Relaxed structures from a DFT study of these cases:
- a 2-atom W cluster on monolayer h-BN
- a single W adatom on monolayer h-BN
- a 3-atom W cluster on monolayer h-BN
- a 4-atom W cluster on monolayer h-BN
- a 5-atom W cluster on monolayer h-BN
- a 6-atom W cluster on monolayer h-BN

They can include metastable forms and reference structures, such as a clean host or a free molecule. Learned potentials proposed many of the starting structures, and made any amorphous part.

A slab (B25N25W3), relaxed in PBEsol:
53
Lattice="12.5185 0 0 6.2592 10.8413 0 0 0 18.5311" pbc="T T F"
B 7.514 0 1.886
B 10.011 0.002 1.905
N 6.263 0.724 1.887
N 8.763 0.723 1.869
N 11.262 0.725 1.922
B 3.758 2.173 1.924
B 6.261 2.167 1.883
B 8.764 2.166 1.884
B 11.265 2.168 1.91
B 13.768 2.174 1.935
N 2.503 2.892 1.913
N 5.008 2.891 1.898
N 7.512 2.886 1.885
N 10.016 2.887 1.904
N 12.518 2.892 1.923
B 2.503 4.337 1.912
B 5.004 4.332 1.923
N 3.755 5.059 1.912
N 13.771 5.059 1.937
B 16.268 6.504 1.935
N 15.021 7.228 1.925
B 15.021 8.675 1.912
N 13.774 9.397 1.907
N 16.27 9.398 1.923
B 2.505 0.027 2.021
B 5.021 -0.001 1.984
B 12.505 0.002 2.023
N 1.246 0.729 1.993
N 3.762 0.729 1.98
B 7.519 4.325 1.981
B 10.011 4.326 2.005
B 12.52 4.335 1.957
N 6.257 5.05 1.977
N 11.269 5.054 2.03
B 6.236 6.49 2.015
B 13.773 6.504 1.958
N 4.999 7.229 1.991
N 12.525 7.228 2.033
B 12.525 8.682 2.009
B 17.517 8.684 2.023
N 8.765 5.032 2.085
B 11.289 6.492 2.11
N 6.234 9.411 2.147
N 11.291 9.408 2.09
N 7.487 7.208 2.192
N 8.768 9.427 2.201
N 10.039 7.213 2.33
B 8.753 6.458 2.406
B 7.485 8.688 2.404
B 10.051 8.704 2.409
W 7.506 7.25 4.408
W 8.735 9.374 4.42
W 9.743 7.378 4.562

A slab (B25N25W3), relaxed in rev-vdW-DF2:
53
Lattice="12.5465 0 0 6.2732 10.8656 0 0 0 18.5725" pbc="T T F"
B 7.53 0.001 1.91
B 10.034 0.002 1.933
N 6.277 0.726 1.905
N 8.783 0.724 1.9
N 11.288 0.727 1.946
B 3.766 2.178 1.935
B 6.275 2.172 1.902
B 8.783 2.171 1.909
B 11.29 2.173 1.933
N 2.509 2.898 1.93
N 5.019 2.897 1.914
N 7.528 2.894 1.905
N 10.038 2.893 1.925
N 12.546 2.898 1.943
B 2.509 4.346 1.932
B 5.016 4.342 1.936
N 3.763 5.07 1.931
N 15.055 7.244 1.945
B 15.055 8.694 1.934
N 13.805 9.418 1.926
N 16.306 9.419 1.946
B 2.51 0.026 2.01
B 5.03 0 1.98
B 12.534 0.002 2.031
N 1.25 0.73 1.996
N 3.769 0.73 1.974
B 13.799 2.179 1.95
B 7.534 4.336 1.98
B 10.034 4.337 2.005
B 12.549 4.344 1.97
N 6.271 5.063 1.974
N 11.294 5.065 2.027
N 13.802 5.07 1.955
B 6.251 6.505 2.005
B 13.804 6.519 1.971
B 16.304 6.519 1.952
N 5.011 7.245 1.996
N 12.553 7.244 2.028
B 12.553 8.7 2.005
B 17.557 8.702 2.031
N 8.785 5.047 2.066
B 11.313 6.507 2.089
N 6.25 9.431 2.143
N 11.313 9.427 2.066
N 7.505 7.225 2.18
N 8.787 9.446 2.189
N 10.06 7.231 2.289
B 8.776 6.479 2.354
B 7.505 8.706 2.384
B 10.069 8.718 2.354
W 7.534 7.262 4.444
W 8.764 9.389 4.458
W 9.781 7.387 4.597

A slab (B25N25W3, net moment 2 μB), relaxed in PBEsol:
53
Lattice="12.5185 0 0 6.2592 10.8413 0 0 0 18.5311" pbc="T T F"
B 2.508 0 1.933
B 5.003 0 1.931
N 3.756 0.723 1.903
B 3.756 2.17 1.886
N 2.507 2.893 1.89
N 5.004 2.893 1.888
B 2.506 4.338 1.875
B 5.005 4.338 1.874
N 3.756 5.059 1.85
N 6.256 5.061 1.89
N 13.773 5.061 1.892
B 3.756 6.502 1.875
B 6.258 6.504 1.889
B 8.761 6.509 1.936
B 11.269 6.509 1.937
B 13.772 6.504 1.89
N 5.007 7.224 1.891
N 7.511 7.227 1.907
N 10.015 7.228 1.92
N 12.519 7.227 1.907
N 15.022 7.224 1.891
B 7.513 8.669 1.935
B 10.015 8.673 1.908
B 12.516 8.669 1.934
N 8.763 9.396 1.918
N 11.266 9.396 1.916
N 1.259 0.724 2.003
N 6.252 0.724 1.999
B 1.258 2.179 1.999
B 6.253 2.179 1.995
B 7.499 4.336 1.998
B 12.531 4.337 2.001
N 8.758 5.065 2.005
N 11.272 5.065 2.007
B 5.001 8.662 2.001
B 15.028 8.662 2
N 6.261 9.389 2.006
N 13.768 9.389 2.004
N 7.488 2.904 2.103
N 12.542 2.904 2.108
B 10.015 4.364 2.071
N 16.274 9.368 2.108
B 6.283 10.828 2.069
B 13.747 10.828 2.066
N 8.736 0.707 2.282
N 11.294 0.707 2.286
N 10.015 2.923 2.287
B 8.723 2.191 2.433
B 11.306 2.191 2.436
B 16.274 10.795 2.439
W 8.866 0.777 4.513
W 11.159 0.778 4.516
W 10.012 2.762 4.52

A slab (B25N25W3, net moment 2 μB), relaxed in rev-vdW-DF2:
53
Lattice="12.5465 0 0 6.2732 10.8656 0 0 0 18.5725" pbc="T T F"
B 0.005 0.001 2.013
B 2.509 -0.001 1.974
N 1.258 0.725 1.971
N 3.763 0.724 1.965
N 6.269 0.725 1.994
B 1.256 2.175 1.96
B 3.763 2.174 1.964
B 6.27 2.181 2.012
B 11.299 2.178 2.036
N 2.511 2.898 1.952
N 5.018 2.898 1.979
N 10.042 2.903 2.04
N 12.55 2.9 1.96
B 2.51 4.346 1.959
B 5.018 4.348 1.985
B 10.039 4.349 2.003
B 12.548 4.347 1.96
B 7.526 4.351 2.024
N 3.764 5.07 1.972
N 6.272 5.072 1.998
N 8.782 5.072 2.021
N 11.293 5.072 1.97
N 13.802 5.071 1.953
B 3.765 6.518 1.988
B 6.273 6.519 2.003
B 8.782 6.52 2.007
B 11.291 6.519 1.976
B 13.802 6.518 1.968
N 5.019 7.242 2.001
N 7.528 7.243 2.011
N 10.037 7.244 1.99
N 12.546 7.243 1.97
N 15.056 7.242 1.983
B 5.02 8.688 2.037
B 7.528 8.691 2.012
B 10.035 8.691 1.984
B 12.541 8.687 1.984
B 15.062 8.686 2.026
N 6.274 9.416 2.035
N 8.783 9.416 1.99
N 11.291 9.416 1.975
N 13.8 9.414 2.009
B 11.284 10.864 1.976
B 13.781 10.856 2.014
N 11.303 0.728 2.056
N 7.521 2.903 2.053
N 16.312 9.406 2.078
N 8.768 0.721 2.182
B 8.781 2.197 2.178
B 16.33 10.854 2.24
W 8.692 0.588 4.464
W 10.901 0.522 5.131
W 9.756 2.454 5.302

A slab (B25N25W4), relaxed in r2SCAN+rVV10:
54
Lattice="12.4975 0 0 6.2488 10.8232 0 0 0 18.5" pbc="T T F"
N 9.998 2.886 1.942
B 9.998 4.329 1.94
N 8.75 5.05 1.949
N 11.248 5.05 1.942
N 14.996 7.217 1.942
N 16.245 9.38 1.942
B 2.499 0.007 2.03
B 5 0 2.021
B 12.495 0.003 1.979
N 1.249 0.722 1.998
N 3.749 0.722 2.029
N 6.249 0.721 2.007
N 8.749 0.72 1.957
N 11.247 0.722 1.954
B 3.743 2.162 2.03
B 6.253 2.159 2.024
B 8.753 2.161 1.963
B 11.247 2.165 1.953
B 13.744 2.166 1.986
N 2.498 2.886 1.999
N 7.5 2.881 1.989
N 12.497 2.886 1.958
B 4.982 4.321 2.041
B 12.497 4.33 1.952
B 14.992 4.33 1.98
N 3.747 5.051 1.988
N 13.747 5.051 1.954
B 11.253 6.492 1.963
B 13.748 6.494 1.951
B 16.245 6.502 1.978
N 4.992 7.219 2.001
N 10.003 7.217 1.992
N 12.499 7.216 1.957
B 7.498 8.677 2.041
B 10.005 8.658 2.026
B 12.5 8.658 1.98
B 14.996 8.659 1.954
B 17.489 8.656 1.977
N 6.247 9.382 1.985
N 11.249 9.381 2.008
N 13.746 9.381 1.967
B 13.749 10.822 1.979
B 16.247 10.822 1.951
N 4.997 2.882 2.052
B 7.516 4.318 2.061
B 8.767 6.485 2.062
N 8.751 9.383 2.053
N 6.244 5.032 2.174
N 7.512 7.229 2.175
B 6.229 6.505 2.267
W 6.073 5.126 4.591
W 7.347 7.326 4.594
W 7.821 5.581 6.078
W 5.643 6.845 6.149

A slab (B25N25W4), relaxed in r2SCAN+rVV10:
54
Lattice="12.4975 0 0 6.2488 10.8232 0 0 0 18.5" pbc="T T F"
B 4.997 0.005 1.937
N 1.25 0.717 1.898
N 3.749 0.722 1.901
N 11.247 0.717 1.942
B 3.751 2.161 1.924
B 6.247 2.165 1.944
N 4.999 2.886 1.919
B 5.003 4.329 1.925
B 7.493 4.328 1.937
N 6.249 5.051 1.902
B 6.249 6.495 1.886
B 8.744 6.497 1.939
N 5.003 7.218 1.899
N 7.498 7.216 1.874
B 5.002 8.66 1.905
B 7.498 8.659 1.871
B 9.993 8.661 1.938
N 6.25 9.379 1.875
N 8.748 9.38 1.874
N 16.251 9.383 1.943
B 6.249 10.82 1.904
B 8.748 10.822 1.885
B 7.499 0.006 2.007
B 9.999 -0.001 1.958
N 6.248 0.723 1.963
N 8.748 0.722 1.99
B 1.243 2.155 1.982
B 8.743 2.161 2.007
B 11.253 2.153 2.035
N 2.501 2.88 1.966
N 7.497 2.886 1.964
B 2.519 4.318 1.997
N 3.755 5.053 1.966
N 8.741 5.051 1.961
B 3.755 6.505 1.983
N 9.989 7.22 1.984
B 15.01 8.659 2.035
N 11.244 9.386 1.96
N 9.994 2.88 2.072
N 12.496 2.862 2.085
B 9.972 4.321 2.076
N 15.017 7.229 2.086
B 12.492 8.685 2.075
N 13.751 9.387 2.072
N 13.771 5.037 2.171
N 11.219 5.04 2.265
B 11.21 6.516 2.295
N 12.493 7.246 2.265
B 12.509 4.297 2.377
B 13.781 6.5 2.378
W 13.678 5.091 4.403
W 11.342 4.847 4.552
W 12.72 7.236 4.552
W 10.57 6.885 5.335

A slab (B25N25W4), relaxed in r2SCAN+rVV10:
54
Lattice="12.4975 0 0 6.2488 10.8232 0 0 0 18.5" pbc="T T F"
B 5 0 1.94
B 7.499 -0.001 1.934
N 6.249 0.72 1.944
B 14.992 4.328 1.938
N 3.74 5.053 1.941
N 13.747 5.051 1.916
B 11.251 6.501 1.95
B 13.747 6.495 1.905
B 16.243 6.5 1.948
N 12.499 7.217 1.9
N 14.995 7.218 1.909
B 10.001 8.661 1.944
B 12.498 8.661 1.901
B 14.996 8.661 1.915
N 11.249 9.382 1.911
N 13.747 9.381 1.903
N 16.245 9.382 1.936
B 9.998 0 1.959
N 1.25 0.72 1.981
N 3.749 0.72 1.972
N 8.749 0.721 1.96
N 11.249 0.72 1.984
B 1.25 2.161 1.975
B 3.746 2.16 2
B 6.258 2.158 2.027
B 8.741 2.159 2.047
B 11.253 2.159 2.015
N 2.499 2.885 1.969
N 12.499 2.885 1.98
B 4.976 4.329 2.029
B 12.504 4.327 1.954
N 11.256 5.051 1.979
N 4.991 7.221 1.99
N 10.007 7.221 1.967
B 7.497 8.655 2.002
B 17.494 8.662 1.967
N 6.248 9.379 1.98
N 8.748 9.378 1.975
B 6.25 10.82 1.98
B 8.748 10.82 1.975
N 4.997 2.885 2.059
N 7.5 2.871 2.09
N 10.002 2.885 2.083
B 10.027 4.322 2.087
B 6.238 6.512 2.126
N 7.496 7.214 2.053
N 6.22 5.054 2.181
B 8.759 6.526 2.19
N 8.785 5.054 2.307
B 7.482 4.306 2.421
W 6.351 4.625 4.486
W 8.643 5.04 4.534
W 8.934 7.125 5.492
W 6.739 6.587 5.685

A slab (B25N25W4), relaxed in r2SCAN+rVV10:
54
Lattice="12.4975 0 0 6.2488 10.8232 0 0 0 18.5" pbc="T T F"
B 2.5 0.002 1.901
B 4.998 0.002 1.901
B 7.497 0.004 1.946
B 12.498 0.004 1.946
N 1.25 0.722 1.91
N 3.749 0.721 1.887
N 6.248 0.722 1.911
B 1.251 2.166 1.929
B 3.749 2.166 1.904
B 6.247 2.166 1.929
N 2.499 2.885 1.922
N 5 2.885 1.921
N 9.998 7.216 1.93
B 9.998 8.66 1.916
N 8.749 9.381 1.913
N 11.247 9.381 1.913
N 8.748 0.721 1.951
N 11.248 0.721 1.951
B 8.748 2.164 1.956
B 11.248 2.164 1.956
N 7.499 2.886 1.962
N 9.998 2.886 1.965
N 12.497 2.886 1.962
B 2.513 4.326 2.022
B 4.985 4.326 2.02
B 7.499 4.327 2.008
B 9.998 4.327 1.973
B 12.497 4.327 2.01
N 8.749 5.05 1.982
N 11.247 5.05 1.983
B 8.754 6.492 1.961
B 11.243 6.492 1.961
N 7.506 7.217 1.984
N 12.49 7.217 1.985
B 7.503 8.663 1.963
B 12.494 8.663 1.963
N 6.252 9.383 1.988
N 13.744 9.384 1.985
N 16.247 9.38 2.036
B 16.247 10.822 1.972
N 3.749 5.033 2.072
N 6.25 5.051 2.083
N 13.746 5.051 2.087
B 6.27 6.49 2.094
B 13.726 6.49 2.097
B 14.99 8.675 2.122
B 17.503 8.675 2.123
N 5.033 7.228 2.301
N 14.963 7.228 2.302
B 3.749 6.445 2.54
W 4.881 7.038 4.604
W 15.119 7.04 4.606
W 3.75 5.877 6.598
W 16.252 8.092 6.589

A slab (B25N25W4, net moment 0.1 μB), relaxed in PBEsol:
54
Lattice="12.5185 0 0 6.2592 10.8413 0 0 0 18.5311" pbc="T T F"
B 2.503 0.003 1.94
B 5.006 0.008 1.908
B 7.513 0.007 1.897
B 10.017 -0.001 1.879
N 1.252 0.718 1.927
N 3.754 0.725 1.916
N 6.259 0.725 1.873
N 8.764 0.722 1.874
N 11.268 0.717 1.892
B 3.757 2.167 1.938
B 6.258 2.169 1.873
B 8.758 2.163 1.896
N 5.006 2.892 1.903
N 7.509 2.889 1.873
B 5.01 4.336 1.938
B 7.504 4.334 1.908
N 6.257 5.059 1.916
B 6.256 6.504 1.94
N 5.012 7.23 1.927
B 5.01 8.674 1.91
N 6.261 9.395 1.912
N 16.28 9.398 1.892
B 6.26 10.838 1.91
B 1.248 2.157 2.008
B 11.272 2.156 1.977
N 2.505 2.885 2.013
N 10.01 2.88 1.965
B 9.991 4.322 2.018
N 3.762 5.061 2.013
N 8.75 5.056 1.963
B 3.763 6.514 2.008
N 7.505 7.229 1.992
B 7.507 8.675 1.971
B 12.52 8.702 2.019
B 15.036 8.675 1.978
N 8.758 9.4 1.992
N 11.262 9.409 1.963
N 13.778 9.405 1.965
N 12.518 2.863 2.087
B 2.526 4.324 2.067
B 8.742 6.498 2.083
N 15.046 7.242 2.087
B 10.01 8.695 2.083
N 11.242 5.031 2.195
N 13.793 5.046 2.243
N 9.982 7.247 2.247
N 12.531 7.263 2.195
B 12.521 4.298 2.363
B 13.805 6.521 2.363
B 11.254 6.512 2.471
W 11.22 4.95 4.437
W 13.565 5.178 4.442
W 12.589 7.323 4.437
W 10.293 7.067 4.599

A slab (B25N25W4, net moment 2 μB), relaxed in rev-vdW-DF2:
54
Lattice="12.5465 0 0 6.2732 10.8656 0 0 0 18.5725" pbc="T T F"
B 2.509 -0.001 1.913
B 5.017 0.004 1.95
N 1.255 0.721 1.929
N 3.765 0.724 1.93
B 7.524 4.345 1.95
N 6.274 5.071 1.93
B 6.273 6.52 1.913
B 8.776 6.524 1.943
N 5.021 7.246 1.929
N 7.525 7.245 1.894
B 5.021 8.694 1.932
B 7.527 8.693 1.896
B 10.029 8.695 1.944
N 6.274 9.416 1.905
N 8.78 9.419 1.894
B 6.274 10.863 1.932
B 7.529 0.005 2.011
B 10.039 0 1.976
N 6.274 0.724 1.975
N 8.783 0.724 2.001
N 11.292 0.721 1.963
B 1.25 2.164 2.005
B 3.769 2.168 1.961
B 6.274 2.172 1.966
B 8.779 2.17 2.011
B 11.297 2.163 2.037
N 2.514 2.888 2.004
N 5.021 2.896 1.956
N 7.528 2.896 1.975
B 2.537 4.33 2.036
B 5.025 4.345 1.961
B 10.014 4.34 2.044
N 3.775 5.072 2.004
N 8.774 5.072 1.957
B 3.769 6.529 2.004
N 10.024 7.251 1.986
B 12.54 8.716 2.043
B 15.067 8.693 2.036
N 11.286 9.423 1.956
N 16.314 9.419 1.963
N 10.035 2.893 2.058
N 12.546 2.878 2.084
N 15.071 7.254 2.084
N 13.803 9.421 2.058
N 11.266 5.066 2.198
N 13.83 5.054 2.18
B 11.256 6.54 2.239
N 12.537 7.268 2.199
B 12.549 4.323 2.336
B 13.823 6.529 2.337
W 13.727 5.114 4.4
W 11.404 4.854 4.53
W 12.79 7.256 4.53
W 10.885 6.754 5.767

A slab (B25N25W4), relaxed in PBEsol:
54
Lattice="12.5185 0 0 6.2592 10.8413 0 0 0 18.5311" pbc="T T F"
B 2.504 0.002 1.899
B 5.007 0.002 1.899
N 1.252 0.724 1.909
N 3.755 0.722 1.88
N 6.259 0.724 1.908
B 1.253 2.169 1.924
B 3.756 2.169 1.899
B 6.258 2.169 1.924
N 2.503 2.889 1.918
N 5.008 2.889 1.919
N 10.015 7.228 1.933
B 10.015 8.674 1.918
N 8.764 9.397 1.915
N 11.266 9.397 1.915
B 7.51 0.005 1.954
B 10.015 -0.001 1.979
B 12.52 0.005 1.954
N 8.763 0.723 1.954
N 11.267 0.723 1.954
B 8.763 2.168 1.953
B 11.267 2.168 1.952
N 7.511 2.891 1.957
N 10.015 2.891 1.958
N 12.518 2.891 1.957
B 2.517 4.331 2.026
B 4.994 4.332 2.026
B 7.512 4.334 2.009
B 10.015 4.334 1.969
B 12.517 4.334 2.008
N 8.764 5.059 1.981
N 11.266 5.059 1.981
B 8.768 6.503 1.964
B 11.261 6.503 1.964
N 7.52 7.23 1.996
N 12.51 7.23 1.997
B 7.515 8.678 1.974
B 12.514 8.678 1.975
N 6.264 9.4 2.009
N 13.766 9.4 2.01
N 3.756 5.038 2.087
N 6.261 5.057 2.091
N 13.768 5.058 2.09
B 6.281 6.501 2.104
B 13.749 6.501 2.105
B 15.015 8.692 2.149
B 17.533 8.692 2.149
N 16.274 9.4 2.052
N 5.04 7.238 2.295
N 14.989 7.238 2.296
B 3.756 6.459 2.533
W 4.879 7.039 4.573
W 15.152 7.04 4.574
W 16.276 8.145 6.525
W 3.757 5.925 6.63

A slab (B25N25W4), relaxed in rev-vdW-DF2:
54
Lattice="12.5465 0 0 6.2732 10.8656 0 0 0 18.5725" pbc="T T F"
B 2.51 0.002 1.914
B 5.018 0.002 1.914
N 1.255 0.725 1.923
N 3.764 0.724 1.901
N 6.273 0.725 1.923
B 1.256 2.174 1.94
B 3.764 2.174 1.918
B 6.272 2.174 1.94
N 2.508 2.895 1.934
N 5.019 2.895 1.935
N 10.037 7.244 1.939
B 10.037 8.693 1.926
N 8.783 9.418 1.924
N 11.291 9.418 1.924
B 7.527 0.004 1.958
B 10.037 -0.001 1.98
B 12.547 0.004 1.958
N 8.782 0.725 1.963
N 11.292 0.724 1.963
B 8.783 2.173 1.967
B 11.292 2.172 1.967
N 7.528 2.898 1.972
N 10.037 2.897 1.975
N 12.546 2.898 1.972
B 2.522 4.342 2.029
B 5.005 4.342 2.029
B 7.529 4.344 2.016
B 10.037 4.344 1.982
B 12.546 4.344 2.016
N 8.783 5.07 1.99
N 11.291 5.07 1.99
B 8.788 6.517 1.968
B 11.287 6.517 1.968
N 7.536 7.245 1.99
N 12.539 7.246 1.991
B 7.532 8.697 1.971
B 12.542 8.697 1.971
N 6.277 9.42 1.998
N 13.797 9.421 1.999
N 16.31 9.418 2.039
N 3.764 5.051 2.084
N 6.275 5.07 2.088
N 13.8 5.07 2.088
B 6.294 6.516 2.096
B 13.781 6.516 2.097
B 15.049 8.71 2.129
B 17.572 8.71 2.129
N 5.051 7.255 2.291
N 15.023 7.255 2.292
B 3.764 6.476 2.524
W 4.891 7.043 4.609
W 15.185 7.044 4.61
W 16.313 8.124 6.591
W 3.765 5.886 6.655

A slab (B25N25W5, net moment 2 μB), relaxed in r2SCAN+rVV10:
55
Lattice="12.4975 0 0 6.2488 10.8232 0 0 0 18.5" pbc="T T F"
B 1.251 2.167 1.813
N 2.498 2.886 1.806
N 12.501 2.887 1.787
B 10.004 4.337 1.84
B 12.502 4.33 1.788
B 14.994 4.328 1.8
N 3.749 5.047 1.826
N 6.248 5.05 1.846
N 11.248 5.05 1.813
N 13.748 5.046 1.789
N 8.748 5.05 1.838
B 0.01 0.008 1.929
N 1.252 0.724 1.852
B 3.734 2.164 1.936
B 11.264 2.166 1.895
N 4.992 2.891 1.935
N 7.497 2.892 1.929
N 10.006 2.894 1.902
B 4.993 4.333 1.857
B 7.497 4.337 1.856
B 6.249 6.491 1.881
B 8.746 6.491 1.882
B 11.258 6.486 1.932
B 13.748 6.484 1.943
B 16.237 6.485 1.934
N 5.002 7.209 1.95
N 7.498 7.213 1.883
B 7.497 8.655 1.919
N 6.257 9.381 1.943
B 2.494 0.01 1.962
N 11.274 0.734 2.004
B 6.238 2.197 2.043
B 8.759 2.197 2.007
N 9.994 7.21 1.963
N 12.496 7.188 2.035
N 14.999 7.189 2.043
B 5.027 8.644 2.021
N 8.741 9.38 1.972
N 3.722 0.735 2.067
B 9.964 8.641 2.058
N 16.285 9.366 2.242
B 10.055 0.017 2.337
N 6.227 0.763 2.322
N 8.778 0.767 2.267
N 11.205 9.363 2.317
N 13.745 9.373 2.281
B 4.936 0.023 2.443
B 12.475 8.597 2.424
B 15.019 8.607 2.396
B 7.505 0.019 2.489
W 13.739 9.329 4.409
W 6.223 0.618 4.504
W 8.943 0.746 4.479
W 11.296 9.389 4.5
W 16.168 9.485 4.48

A slab (B25N25W5, net moment 2 μB), relaxed in r2SCAN+rVV10:
55
Lattice="12.4975 0 0 6.2488 10.8232 0 0 0 18.5" pbc="T T F"
N 7.496 2.891 1.842
B 7.496 4.332 1.819
N 6.249 5.052 1.833
N 8.744 5.053 1.786
B 6.25 6.493 1.838
B 8.744 6.495 1.8
B 11.243 6.501 1.836
N 7.497 7.21 1.823
N 9.998 7.212 1.813
N 12.499 7.214 1.833
N 6.259 0.724 1.933
N 8.741 0.723 1.931
B 8.737 2.173 1.911
B 9.981 4.332 1.883
N 11.24 5.058 1.896
N 13.75 5.056 1.934
B 3.754 6.498 1.896
B 13.749 6.502 1.864
N 4.998 7.212 1.876
N 14.998 7.215 1.867
B 9.989 8.649 1.927
B 12.501 8.655 1.863
B 14.996 8.656 1.888
N 11.253 9.373 1.926
N 13.749 9.379 1.865
B 13.748 10.822 1.897
B 6.254 2.176 1.953
N 9.971 2.9 1.982
B 5.014 4.328 1.969
B 12.489 4.361 1.998
N 3.755 5.056 1.977
B 5.006 8.649 1.977
B 7.5 8.646 1.983
N 16.244 9.374 1.966
B 11.279 10.81 1.991
B 16.218 10.81 2.02
N 5.028 2.902 2.092
B 15.006 4.36 2.064
N 8.752 9.347 2.056
N 6.246 9.353 2.095
N 1.253 0.711 2.25
N 3.796 0.703 2.225
N 11.209 0.711 2.233
N 12.468 2.931 2.249
B 11.188 2.184 2.321
N 2.516 2.923 2.331
B 3.812 2.173 2.448
B 6.226 10.785 2.376
B 8.783 10.771 2.405
B 13.739 2.175 2.458
W 1.293 0.658 4.39
W 3.788 0.691 4.441
W 11.317 0.886 4.482
W 2.462 2.694 4.506
W 12.268 2.95 4.467

A slab (B25N25W5, net moment 2 μB), relaxed in r2SCAN+rVV10:
55
Lattice="12.4975 0 0 6.2488 10.8232 0 0 0 18.5" pbc="T T F"
B 2.501 0.003 1.926
B 4.999 0.003 1.916
B 7.497 0.003 1.925
N 1.249 0.72 1.943
N 3.749 0.724 1.926
N 6.249 0.724 1.926
N 8.75 0.72 1.943
N 11.248 0.719 1.942
N 11.248 5.051 1.934
B 11.248 6.494 1.932
N 10 7.217 1.931
N 12.496 7.217 1.932
B 7.5 8.662 1.947
B 9.999 8.662 1.916
B 12.497 8.661 1.917
B 14.995 8.662 1.948
N 6.248 9.376 1.94
N 8.749 9.381 1.916
N 11.248 9.382 1.904
N 13.747 9.381 1.916
N 16.247 9.376 1.94
B 6.248 10.821 1.938
B 16.247 10.821 1.938
B 1.248 2.162 1.985
B 3.761 2.167 2.017
B 6.237 2.167 2.017
B 8.75 2.161 1.985
B 11.248 2.162 1.954
N 9.999 2.884 1.964
N 12.496 2.885 1.964
B 10.004 4.326 1.959
B 12.491 4.326 1.96
N 8.759 5.053 1.994
N 13.737 5.052 1.996
B 8.755 6.497 1.979
B 13.74 6.496 1.982
N 4.999 7.207 2.018
N 7.503 7.217 1.998
N 14.993 7.217 2.001
B 4.999 8.653 1.956
N 2.496 2.884 2.054
N 4.999 2.881 2.078
N 7.502 2.885 2.054
B 7.527 4.322 2.109
B 14.969 4.322 2.11
B 6.258 6.511 2.132
B 16.237 6.511 2.134
N 3.707 5.06 2.339
N 6.291 5.06 2.337
B 5 4.298 2.53
W 3.845 4.819 4.632
W 6.158 4.817 4.63
W 5.005 6.603 5.839
W 4.999 2.986 5.862
W 5.004 4.773 7.254

A slab (B25N25W5, net moment 2 μB), relaxed in PBEsol:
55
Lattice="12.5185 0 0 6.2592 10.8413 0 0 0 18.5311" pbc="T T F"
N 7.511 2.895 1.777
B 7.511 4.34 1.765
N 6.261 5.062 1.769
N 8.761 5.062 1.77
B 6.263 6.505 1.802
B 8.76 6.506 1.802
N 5.008 7.224 1.841
N 7.511 7.224 1.818
N 10.015 7.225 1.841
N 6.267 0.724 1.906
N 8.755 0.725 1.905
B 6.267 2.179 1.879
B 8.755 2.179 1.879
B 5.023 4.338 1.894
B 10 4.339 1.894
N 3.763 5.065 1.946
N 11.259 5.066 1.945
B 3.761 6.509 1.873
B 11.262 6.509 1.873
B 13.771 6.51 1.903
N 12.519 7.225 1.87
N 15.022 7.225 1.869
B 12.521 8.668 1.879
B 15.021 8.668 1.877
N 11.271 9.388 1.949
N 13.771 9.394 1.862
N 16.271 9.388 1.946
B 13.77 10.839 1.875
N 5.035 2.905 1.982
N 9.987 2.905 1.982
N 13.77 5.066 2.015
B 5.016 8.663 1.959
B 7.511 8.66 2.001
B 10.006 8.663 1.961
B 11.298 10.826 2.008
B 16.243 10.826 2.005
B 12.506 4.37 2.093
B 15.034 4.369 2.093
N 6.256 9.365 2.101
N 8.766 9.364 2.103
N 3.795 0.71 2.237
N 11.227 0.71 2.236
N 1.252 0.716 2.29
B 3.832 2.187 2.383
B 11.191 2.187 2.376
N 2.534 2.932 2.36
N 12.486 2.934 2.363
B 6.234 10.794 2.428
B 8.788 10.795 2.429
B 13.77 2.175 2.553
W 1.251 0.681 4.419
W 3.799 0.756 4.425
W 11.222 0.762 4.425
W 2.696 2.694 4.526
W 12.32 2.7 4.532

A slab (B25N25W5, net moment 2 μB), relaxed in rev-vdW-DF2:
55
Lattice="12.5465 0 0 6.2732 10.8656 0 0 0 18.5725" pbc="T T F"
N 7.528 2.901 1.781
B 7.528 4.35 1.781
N 6.275 5.073 1.792
N 8.781 5.073 1.787
B 6.276 6.52 1.828
B 8.779 6.52 1.825
N 7.528 7.24 1.846
N 6.28 0.726 1.891
N 8.776 0.725 1.887
B 6.28 2.183 1.873
B 8.776 2.183 1.866
B 5.032 4.347 1.903
B 10.024 4.348 1.894
N 11.286 5.076 1.946
B 3.769 6.523 1.889
B 11.287 6.524 1.883
B 13.801 6.524 1.915
N 5.019 7.241 1.862
N 10.037 7.241 1.858
N 12.547 7.242 1.881
N 15.055 7.242 1.884
B 12.548 8.688 1.883
B 15.054 8.688 1.885
N 11.295 9.41 1.945
N 13.801 9.415 1.864
N 16.307 9.41 1.948
B 13.801 10.863 1.864
N 5.043 2.91 1.978
N 10.014 2.909 1.963
N 3.77 5.075 1.953
N 13.801 5.076 2.022
B 5.028 8.683 1.971
B 7.528 8.681 2.018
B 10.028 8.684 1.967
B 11.321 10.851 1.997
B 16.281 10.851 1.994
B 12.535 4.376 2.092
B 15.067 4.375 2.096
N 6.27 9.389 2.114
N 8.786 9.389 2.11
N 3.804 0.711 2.245
N 11.252 0.713 2.237
N 1.255 0.719 2.311
B 11.223 2.19 2.343
B 3.835 2.191 2.365
N 2.54 2.938 2.371
N 12.514 2.938 2.365
B 6.247 10.823 2.429
B 8.808 10.822 2.425
B 13.8 2.181 2.56
W 1.251 0.692 4.467
W 3.814 0.755 4.484
W 11.238 0.761 4.475
W 2.717 2.702 4.58
W 12.33 2.71 4.579
